Relaxed structures: amorphous Ba0.7La0.3O1.15 on 4H-SiC

The learned potential PET-MAD made the insulator by melting and quenching. DFT then relaxed each cell, the stacks only partly.

A periodic stack with two interfaces, and hydrogen caps where the channel is cut (Ba28C120H24La12O58Si120), relaxed in r2SCAN:
362
Lattice="9.2284 5.328 0 -9.2284 5.328 0 0 0 53.1155" pbc="T T T"
C -0.015 1.794 0.49
C 7.659 4.444 0.508
Si -3.102 5.329 0.456
Si 3.086 5.327 0.472
C 1.541 9.757 0.521
C -3.097 1.794 0.604
C 3.085 1.79 0.602
C -4.641 4.427 0.643
C -1.539 4.439 0.622
C 1.533 4.431 0.639
C 4.626 4.424 0.624
C -3.093 7.118 0.638
C -0.008 7.085 0.676
C 3.079 7.112 0.678
Si -0.003 1.768 2.432
Si 7.693 4.449 2.439
Si 1.528 9.772 2.444
Si -3.072 1.775 2.482
Si 3.072 1.776 2.478
Si -1.531 4.435 2.542
Si 1.53 4.434 2.549
Si 4.625 4.429 2.541
Si -3.082 7.114 2.546
Si -0.001 7.106 2.517
Si -4.626 4.432 2.55
Si 3.079 7.113 2.563
C -1.538 0.888 3.142
C 1.538 0.888 3.142
C -6.152 3.552 3.142
C -3.076 3.552 3.142
C 0 3.552 3.142
C 3.076 3.552 3.142
C 6.152 3.552 3.142
C -4.614 6.216 3.142
C -1.538 6.216 3.142
C 1.538 6.216 3.142
C 4.614 6.216 3.142
C 0 8.88 3.142
Si -1.538 0.888 5.036
Si 1.538 0.888 5.036
Si -6.152 3.552 5.036
Si -3.076 3.552 5.036
Si 0 3.552 5.036
Si 3.076 3.552 5.036
Si 6.152 3.552 5.036
Si -4.614 6.216 5.036
Si -1.538 6.216 5.036
Si 1.538 6.216 5.036
Si 4.614 6.216 5.036
Si 0 8.88 5.036
C -3.076 1.776 5.666
C 0 1.776 5.666
C 3.076 1.776 5.666
C -7.69 4.44 5.666
C -4.614 4.44 5.666
C -1.538 4.44 5.666
C 1.538 4.44 5.666
C 4.614 4.44 5.666
C 7.69 4.44 5.666
C -3.076 7.104 5.666
C 0 7.104 5.666
C 3.076 7.104 5.666
Si -3.076 1.776 7.554
Si 0 1.776 7.554
Si 3.076 1.776 7.554
Si -7.69 4.44 7.554
Si -4.614 4.44 7.554
Si -1.538 4.44 7.554
Si 1.538 4.44 7.554
Si 4.614 4.44 7.554
Si 7.69 4.44 7.554
Si -3.076 7.104 7.554
Si 0 7.104 7.554
Si 3.076 7.104 7.554
C 0 0 8.178
C -4.614 2.664 8.178
C -1.538 2.664 8.178
C 1.538 2.664 8.178
C 4.614 2.664 8.178
C -6.152 5.328 8.178
C -3.076 5.328 8.178
C 0 5.328 8.178
C 3.076 5.328 8.178
C 6.152 5.328 8.178
C -1.538 7.992 8.178
C 1.538 7.992 8.178
Si 0 0 10.071
Si -4.614 2.664 10.071
Si -1.538 2.664 10.071
Si 1.538 2.664 10.071
Si 4.614 2.664 10.071
Si -6.152 5.328 10.071
Si -3.076 5.328 10.071
Si 0 5.328 10.071
Si 3.076 5.328 10.071
Si 6.152 5.328 10.071
Si -1.538 7.992 10.071
Si 1.538 7.992 10.071
C -3.076 1.776 10.702
C 0 1.776 10.702
C 3.076 1.776 10.702
C -7.69 4.44 10.702
C -4.614 4.44 10.702
C -1.538 4.44 10.702
C 1.538 4.44 10.702
C 4.614 4.44 10.702
C 7.69 4.44 10.702
C -3.076 7.104 10.702
C 0 7.104 10.702
C 3.076 7.104 10.702
H -3.076 1.776 11.772
H 0 1.776 11.772
H 3.076 1.776 11.772
H -7.69 4.44 11.772
H -4.614 4.44 11.772
H -1.538 4.44 11.772
H 1.538 4.44 11.772
H 4.614 4.44 11.772
H 7.69 4.44 11.772
H -3.076 7.104 11.772
H 0 7.104 11.772
H 3.076 7.104 11.772
H -3.076 1.776 15.632
H 0 1.776 15.632
H 3.076 1.776 15.632
H -7.69 4.44 15.632
H -4.614 4.44 15.632
H -1.538 4.44 15.632
H 1.538 4.44 15.632
H 4.614 4.44 15.632
H 7.69 4.44 15.632
H -3.076 7.104 15.632
H 0 7.104 15.632
H 3.076 7.104 15.632
C -3.076 1.776 16.702
C 0 1.776 16.702
C 3.076 1.776 16.702
C -7.69 4.44 16.702
C -4.614 4.44 16.702
C -1.538 4.44 16.702
C 1.538 4.44 16.702
C 4.614 4.44 16.702
C 7.69 4.44 16.702
C -3.076 7.104 16.702
C 0 7.104 16.702
C 3.076 7.104 16.702
Si 0 0 17.333
Si -4.614 2.664 17.333
Si -1.538 2.664 17.333
Si 1.538 2.664 17.333
Si 4.614 2.664 17.333
Si -6.152 5.328 17.333
Si -3.076 5.328 17.333
Si 0 5.328 17.333
Si 3.076 5.328 17.333
Si 6.152 5.328 17.333
Si -1.538 7.992 17.333
Si 1.538 7.992 17.333
C 0 0 19.227
C -4.614 2.664 19.227
C -1.538 2.664 19.227
C 1.538 2.664 19.227
C 4.614 2.664 19.227
C -6.152 5.328 19.227
C -3.076 5.328 19.227
C 0 5.328 19.227
C 3.076 5.328 19.227
C 6.152 5.328 19.227
C -1.538 7.992 19.227
C 1.538 7.992 19.227
Si -3.076 1.776 19.85
Si 0 1.776 19.85
Si 3.076 1.776 19.85
Si -7.69 4.44 19.85
Si -4.614 4.44 19.85
Si -1.538 4.44 19.85
Si 1.538 4.44 19.85
Si 4.614 4.44 19.85
Si 7.69 4.44 19.85
Si -3.076 7.104 19.85
Si 0 7.104 19.85
Si 3.076 7.104 19.85
C -3.076 1.776 21.738
C 0 1.776 21.738
C 3.076 1.776 21.738
C -7.69 4.44 21.738
C -4.614 4.44 21.738
C -1.538 4.44 21.738
C 1.538 4.44 21.738
C 4.614 4.44 21.738
C 7.69 4.44 21.738
C -3.076 7.104 21.738
C 0 7.104 21.738
C 3.076 7.104 21.738
Si -1.538 0.888 22.369
Si 1.538 0.888 22.369
Si -6.152 3.552 22.369
Si -3.076 3.552 22.369
Si 0 3.552 22.369
Si 3.076 3.552 22.369
Si 6.152 3.552 22.369
Si -4.614 6.216 22.369
Si -1.538 6.216 22.369
Si 1.538 6.216 22.369
Si 4.614 6.216 22.369
Si 0 8.88 22.369
C -1.538 0.888 24.262
C 1.538 0.888 24.262
C -6.152 3.552 24.262
C -3.076 3.552 24.262
C 0 3.552 24.262
C 3.076 3.552 24.262
C 6.152 3.552 24.262
C -4.614 6.216 24.262
C -1.538 6.216 24.262
C 1.538 6.216 24.262
C 4.614 6.216 24.262
C 0 8.88 24.262
Si 4.613 4.459 24.821
Si -6.168 7.091 24.832
Si -3.059 7.095 24.817
Si -3.066 1.776 24.925
Si -0.009 1.778 24.936
Si -7.682 4.434 24.941
Si -4.607 4.427 24.904
Si -1.539 4.43 24.922
Si 1.522 4.433 24.913
Si 7.694 4.451 24.913
Si 0.002 7.117 24.944
Si 3.067 7.094 24.941
C 4.6 4.443 26.706
C -6.151 7.082 26.738
C -3.068 7.104 26.701
C -0.007 1.763 26.84
C -4.581 4.421 26.776
C -1.539 4.438 26.813
C 1.502 4.395 26.792
C 7.671 4.465 26.79
C 6.158 7.094 26.815
Si -4.612 7.991 26.823
C -7.656 4.447 26.86
C -0.019 7.139 26.868
C 3.07 7.054 26.862
Si 3.034 5.217 27.438
Si -6.064 5.317 27.449
Si 6.108 5.319 27.447
Si -3.06 5.351 27.413
Si 4.629 7.973 27.445
Si -1.605 8.054 27.449
Si 1.546 2.61 27.473
Si -1.546 2.667 27.516
Si -0.011 5.335 27.454
Si 1.562 7.998 27.541
Si -0.008 10.639 27.479
O 3.069 4.835 29.02
O 5.817 5.225 29.039
O -5.786 5.494 29.047
O -3.028 5.657 29.003
O -1.942 8.155 29.033
O 1.747 2.38 29.072
O -4.576 2.679 29.066
O 0.02 5.366 29.076
O -0.056 10.559 29.107
O -1.56 2.703 29.162
O 1.629 8.04 29.189
Ba -4.649 7.799 29.85
Ba 3.461 6.51 30.573
Ba -0.353 7.339 30.561
Ba 0.43 3.656 30.675
Ba -3.508 4.139 30.671
Ba -7.414 5.121 30.72
Ba 7.384 5.917 30.673
O -1.655 3.828 32.541
O -5.002 6.908 32.573
O 1.537 5.445 32.669
O 5.378 6.16 32.808
O -1.193 8.455 32.936
O -0.011 1.007 32.974
O 2.544 9.021 33.124
Ba 5.653 3.728 33.682
La -2.146 2.134 33.955
Ba 1.47 2.904 33.989
Ba -0.998 5.979 33.966
La 2.822 6.723 34.018
La -5.144 5.2 34.239
La 0.287 9.656 34.236
O -3.887 3.174 35.208
O 0.909 7.271 35.235
O 3.422 4.735 35.402
O -6.96 6.129 35.416
O 7.611 5.09 35.647
O -0.69 3.55 35.712
O -3.377 6.232 35.678
Ba 3.993 2.525 36.831
Ba 5.387 6.066 36.866
La -2.52 4.353 37.002
Ba 1.188 5.272 37.169
Ba 0.449 1.152 37.463
Ba -1.506 8.366 37.819
O -3.211 2.665 38.378
O 2.072 2.998 38.377
O 5.243 4.046 38.462
O -1.06 5.668 38.524
O 0.291 9.677 38.782
O 2.071 5.973 39.48
La 3.4 4.173 40.097
Ba 1.963 8.435 40.245
Ba -3.136 1.945 40.718
La -0.036 5.246 40.75
O 4.601 5.402 41.671
O 1.72 4.206 41.867
O -5.165 3.07 42.014
O 0.665 7.038 42.12
O -1.534 3.873 42.188
La 3.1 6.283 43.103
La -3.683 3.732 43.637
Ba 0.479 3.574 43.927
Ba -0.723 7.364 44.178
O 4.573 7.29 44.726
O 2.151 5.158 45.078
O -4.379 5.044 45.256
O -0.976 5.254 45.359
O 0.47 8.001 46.275
Ba 3.263 8.721 46.563
Ba 8.766 5.095 46.815
Ba 4.293 4.872 46.857
La 0.775 5.638 47.041
La -2.939 5.692 47.002
O -3.586 7.751 47.911
O -7.96 5.726 48.16
O 2.187 4.074 48.268
O 6.863 6.055 48.255
O -4.18 4.331 48.45
O -1.041 5.083 48.35
O 3.547 6.835 48.407
Ba -5.715 7.149 49.349
La -3.711 2.18 49.524
Ba 0.032 2.324 49.643
Ba -2.33 9.267 49.875
Ba 2.088 9.293 49.959
Ba 2.455 5.323 50.483
Ba -2.249 5.449 50.492
O -0.008 10.633 51.288
O 1.755 2.814 51.406
O -1.828 2.854 51.381
O -5.917 5.46 51.444
O 5.815 5.537 51.41
O -4.448 8.086 51.404
O 0.041 5.146 51.498
O 1.54 7.577 51.532
O -1.507 7.662 51.51
O 4.389 8.056 51.477
Si 9.216 5.32 52.907
Si -1.602 2.674 52.987
Si 1.576 2.66 53.002
Si 4.608 2.66 53
Si -6.135 5.37 53.03
Si 6.095 5.386 52.998
Si 0.01 5.342 53.084
Si -1.509 7.948 53.08
Si 1.505 7.924 53.09
Si 4.594 7.986 53.067

A periodic stack with two interfaces, and hydrogen caps where the channel is cut (Ba28C120H24La12O58Si120), relaxed in r2SCAN:
362
Lattice="9.2284 5.328 0 -9.2284 5.328 0 0 0 52.8211" pbc="T T T"
Si 0 5.335 0.009
C 6.157 7.081 0.545
Si -1.546 8.007 0.539
C 0.016 1.77 0.592
C 3.081 1.78 0.604
C -4.579 4.446 0.589
C -1.521 4.438 0.639
C 1.542 4.443 0.58
C 4.583 4.424 0.616
C -7.691 4.461 0.607
C 3.068 7.128 0.555
C 7.674 4.458 0.681
C -3.077 7.09 0.662
C 0.01 7.115 0.671
Si 0.011 1.777 2.484
Si 3.07 1.782 2.489
Si -7.683 4.447 2.494
Si -4.604 4.434 2.483
Si -1.537 4.43 2.505
Si 1.541 4.431 2.48
Si 4.599 4.441 2.491
Si 3.081 7.111 2.468
Si 6.147 7.1 2.463
Si 7.686 4.459 2.575
Si -3.089 7.092 2.569
Si 0.015 7.098 2.574
C -1.538 0.888 3.142
C 1.538 0.888 3.142
C -6.152 3.552 3.142
C -3.076 3.552 3.142
C 0 3.552 3.142
C 3.076 3.552 3.142
C 6.152 3.552 3.142
C -4.614 6.216 3.142
C -1.538 6.216 3.142
C 1.538 6.216 3.142
C 4.614 6.216 3.142
C 0 8.88 3.142
Si -1.538 0.888 5.036
Si 1.538 0.888 5.036
Si -6.152 3.552 5.036
Si -3.076 3.552 5.036
Si 0 3.552 5.036
Si 3.076 3.552 5.036
Si 6.152 3.552 5.036
Si -4.614 6.216 5.036
Si -1.538 6.216 5.036
Si 1.538 6.216 5.036
Si 4.614 6.216 5.036
Si 0 8.88 5.036
C -3.076 1.776 5.666
C 0 1.776 5.666
C 3.076 1.776 5.666
C -7.69 4.44 5.666
C -4.614 4.44 5.666
C -1.538 4.44 5.666
C 1.538 4.44 5.666
C 4.614 4.44 5.666
C 7.69 4.44 5.666
C -3.076 7.104 5.666
C 0 7.104 5.666
C 3.076 7.104 5.666
Si -3.076 1.776 7.554
Si 0 1.776 7.554
Si 3.076 1.776 7.554
Si -7.69 4.44 7.554
Si -4.614 4.44 7.554
Si -1.538 4.44 7.554
Si 1.538 4.44 7.554
Si 4.614 4.44 7.554
Si 7.69 4.44 7.554
Si -3.076 7.104 7.554
Si 0 7.104 7.554
Si 3.076 7.104 7.554
C 0 0 8.178
C -4.614 2.664 8.178
C -1.538 2.664 8.178
C 1.538 2.664 8.178
C 4.614 2.664 8.178
C -6.152 5.328 8.178
C -3.076 5.328 8.178
C 0 5.328 8.178
C 3.076 5.328 8.178
C 6.152 5.328 8.178
C -1.538 7.992 8.178
C 1.538 7.992 8.178
Si 0 0 10.071
Si -4.614 2.664 10.071
Si -1.538 2.664 10.071
Si 1.538 2.664 10.071
Si 4.614 2.664 10.071
Si -6.152 5.328 10.071
Si -3.076 5.328 10.071
Si 0 5.328 10.071
Si 3.076 5.328 10.071
Si 6.152 5.328 10.071
Si -1.538 7.992 10.071
Si 1.538 7.992 10.071
C -3.076 1.776 10.702
C 0 1.776 10.702
C 3.076 1.776 10.702
C -7.69 4.44 10.702
C -4.614 4.44 10.702
C -1.538 4.44 10.702
C 1.538 4.44 10.702
C 4.614 4.44 10.702
C 7.69 4.44 10.702
C -3.076 7.104 10.702
C 0 7.104 10.702
C 3.076 7.104 10.702
H -3.076 1.776 11.772
H 0 1.776 11.772
H 3.076 1.776 11.772
H -7.69 4.44 11.772
H -4.614 4.44 11.772
H -1.538 4.44 11.772
H 1.538 4.44 11.772
H 4.614 4.44 11.772
H 7.69 4.44 11.772
H -3.076 7.104 11.772
H 0 7.104 11.772
H 3.076 7.104 11.772
H -3.076 1.776 15.632
H 0 1.776 15.632
H 3.076 1.776 15.632
H -7.69 4.44 15.632
H -4.614 4.44 15.632
H -1.538 4.44 15.632
H 1.538 4.44 15.632
H 4.614 4.44 15.632
H 7.69 4.44 15.632
H -3.076 7.104 15.632
H 0 7.104 15.632
H 3.076 7.104 15.632
C -3.076 1.776 16.702
C 0 1.776 16.702
C 3.076 1.776 16.702
C -7.69 4.44 16.702
C -4.614 4.44 16.702
C -1.538 4.44 16.702
C 1.538 4.44 16.702
C 4.614 4.44 16.702
C 7.69 4.44 16.702
C -3.076 7.104 16.702
C 0 7.104 16.702
C 3.076 7.104 16.702
Si 0 0 17.333
Si -4.614 2.664 17.333
Si -1.538 2.664 17.333
Si 1.538 2.664 17.333
Si 4.614 2.664 17.333
Si -6.152 5.328 17.333
Si -3.076 5.328 17.333
Si 0 5.328 17.333
Si 3.076 5.328 17.333
Si 6.152 5.328 17.333
Si -1.538 7.992 17.333
Si 1.538 7.992 17.333
C 0 0 19.227
C -4.614 2.664 19.227
C -1.538 2.664 19.227
C 1.538 2.664 19.227
C 4.614 2.664 19.227
C -6.152 5.328 19.227
C -3.076 5.328 19.227
C 0 5.328 19.227
C 3.076 5.328 19.227
C 6.152 5.328 19.227
C -1.538 7.992 19.227
C 1.538 7.992 19.227
Si -3.076 1.776 19.85
Si 0 1.776 19.85
Si 3.076 1.776 19.85
Si -7.69 4.44 19.85
Si -4.614 4.44 19.85
Si -1.538 4.44 19.85
Si 1.538 4.44 19.85
Si 4.614 4.44 19.85
Si 7.69 4.44 19.85
Si -3.076 7.104 19.85
Si 0 7.104 19.85
Si 3.076 7.104 19.85
C -3.076 1.776 21.738
C 0 1.776 21.738
C 3.076 1.776 21.738
C -7.69 4.44 21.738
C -4.614 4.44 21.738
C -1.538 4.44 21.738
C 1.538 4.44 21.738
C 4.614 4.44 21.738
C 7.69 4.44 21.738
C -3.076 7.104 21.738
C 0 7.104 21.738
C 3.076 7.104 21.738
Si -1.538 0.888 22.369
Si 1.538 0.888 22.369
Si -6.152 3.552 22.369
Si -3.076 3.552 22.369
Si 0 3.552 22.369
Si 3.076 3.552 22.369
Si 6.152 3.552 22.369
Si -4.614 6.216 22.369
Si -1.538 6.216 22.369
Si 1.538 6.216 22.369
Si 4.614 6.216 22.369
Si 0 8.88 22.369
C -1.538 0.888 24.262
C 1.538 0.888 24.262
C -6.152 3.552 24.262
C -3.076 3.552 24.262
C 0 3.552 24.262
C 3.076 3.552 24.262
C 6.152 3.552 24.262
C -4.614 6.216 24.262
C -1.538 6.216 24.262
C 1.538 6.216 24.262
C 4.614 6.216 24.262
C 0 8.88 24.262
Si -4.611 4.447 24.836
Si 3.069 7.094 24.838
Si 6.164 7.094 24.847
Si -0.006 1.775 24.868
Si -1.535 4.441 24.923
Si 1.538 4.446 24.876
Si 4.615 4.431 24.924
Si -6.149 7.098 24.867
Si -0.007 7.11 24.95
Si 1.531 9.766 24.896
Si -3.066 7.104 24.963
Si -1.539 9.763 24.962
C -4.604 4.433 26.727
C 3.072 7.089 26.725
C 6.165 7.08 26.749
C -0.011 1.773 26.778
C -7.681 4.447 26.751
C -1.529 4.413 26.8
C 4.588 4.424 26.799
C 1.537 4.452 26.802
C -6.146 7.084 26.789
C 7.688 4.465 26.891
C -3.078 7.08 26.893
C 0.018 7.107 26.86
Si 4.623 7.969 26.898
Si 1.536 2.662 27.042
Si -6.145 5.287 27.397
Si 1.582 8.031 27.439
Si -1.553 2.645 27.475
Si 4.597 2.669 27.511
Si -9.168 5.336 27.486
Si -3.055 5.252 27.495
Si -0.025 5.314 27.503
Si 3.079 5.343 27.475
Si 6.079 5.323 27.504
Si -1.524 8.002 27.563
O -5.92 5.233 28.985
O 1.885 8.152 29.006
O -1.631 2.41 29.052
O 4.418 2.666 29.113
O -3.137 4.941 29.078
O -0.032 5.223 29.109
O -8.927 5.49 29.077
O 5.818 5.458 29.086
O 2.931 5.553 29.052
O -1.493 8.043 29.188
Ba -4.915 3.046 30.038
Ba 7.608 5.123 30.696
Ba -3.202 6.766 30.739
Ba 0.603 7.062 30.72
La -7.146 5.986 30.777
Ba 3.834 4.367 30.937
Ba -0.762 3.628 30.974
O -6.551 4.051 31.908
O -5.573 7.157 32.091
O 0.235 1.287 32.154
O -1.507 8.178 32.533
O 1.276 5.081 32.557
O -2.575 4.327 32.745
O 5.462 5.596 32.822
Ba -4.888 5.022 33.737
Ba 0.549 9.534 33.724
Ba 1.697 2.754 33.905
La 6.112 3.669 34.136
Ba -2.534 2.125 34.231
Ba -0.854 5.684 34.31
Ba 3.087 6.118 34.266
O 3.912 3.77 35.051
O -4.792 2.81 35.156
O 0.832 7.616 35.365
O 7.752 4.819 35.454
O -7.083 5.735 35.604
O -2.826 7.094 35.583
O -0.066 3.376 35.838
Ba -5.168 7.278 36.731
Ba 0.029 0.989 36.909
Ba 2.585 8.64 36.897
Ba -0.951 8.073 37.114
Ba 0.91 4.223 38.283
O 1.945 6.544 38.31
O 3.262 3.348 38.614
O 0.433 9.665 38.68
Ba 4.359 5.59 38.99
O 6.566 5.965 40.076
O 0.553 2.458 40.371
Ba 1.29 7.557 40.465
La -0.542 0.358 40.553
Ba 3.168 2.787 41.023
O 3.176 5.396 41.385
O -3.615 8.064 41.587
O -0.172 5.967 41.867
O -0.27 9.023 41.975
Ba -0.26 3.445 42.614
Ba 5.719 5.377 42.589
La -1.836 7.432 42.642
O -1.004 1.055 42.9
La 2.104 6.15 43.471
O 4.135 6.703 44.215
La -0.059 9.941 44.197
O -2.23 8.88 44.502
O 1.209 4.461 44.769
O 0.989 7.726 44.893
O -7.5 5.627 45.06
Ba -6.124 3.808 46.157
Ba 1.82 2.359 46.485
Ba 5.188 6.394 46.461
La 0.859 6.022 46.688
Ba -2.955 7.757 46.784
O 2.822 6.854 47.316
O -3.96 3.113 48.131
O 5.619 4.412 48.054
O -0.97 6.442 48.113
O -5.15 6.955 48.154
O 1.772 4.362 48.259
O 0.017 1.867 48.36
O -6.729 4.183 48.62
La 3.895 3.699 49.517
La -4.417 4.97 49.465
Ba 6.783 6.575 49.508
La -0.059 3.954 49.604
La 2.894 7.39 49.63
La -7.868 5.83 49.728
Ba -1.346 7.66 50.319
O -4.586 2.744 51.075
O 1.58 2.668 51.071
O 3.104 5.381 51.102
O -1.408 2.773 51.171
O 6.11 4.973 51.178
O 8.991 5.199 51.194
O -6.085 5.32 51.181
O -2.878 5.463 51.154
O -0.017 5.556 51.228
O -4.451 7.811 51.193
O 1.292 8.064 51.159
Si -4.595 2.68 52.719
Si 1.555 2.664 52.73
Si 3.074 5.341 52.737
Si -1.512 2.673 52.782
Si -6.122 5.334 52.805
Si -3.02 5.318 52.768
Si 6.106 5.264 52.757
Si 9.201 5.319 52.806
Si -4.607 7.974 52.793
Si 1.516 8.036 52.776
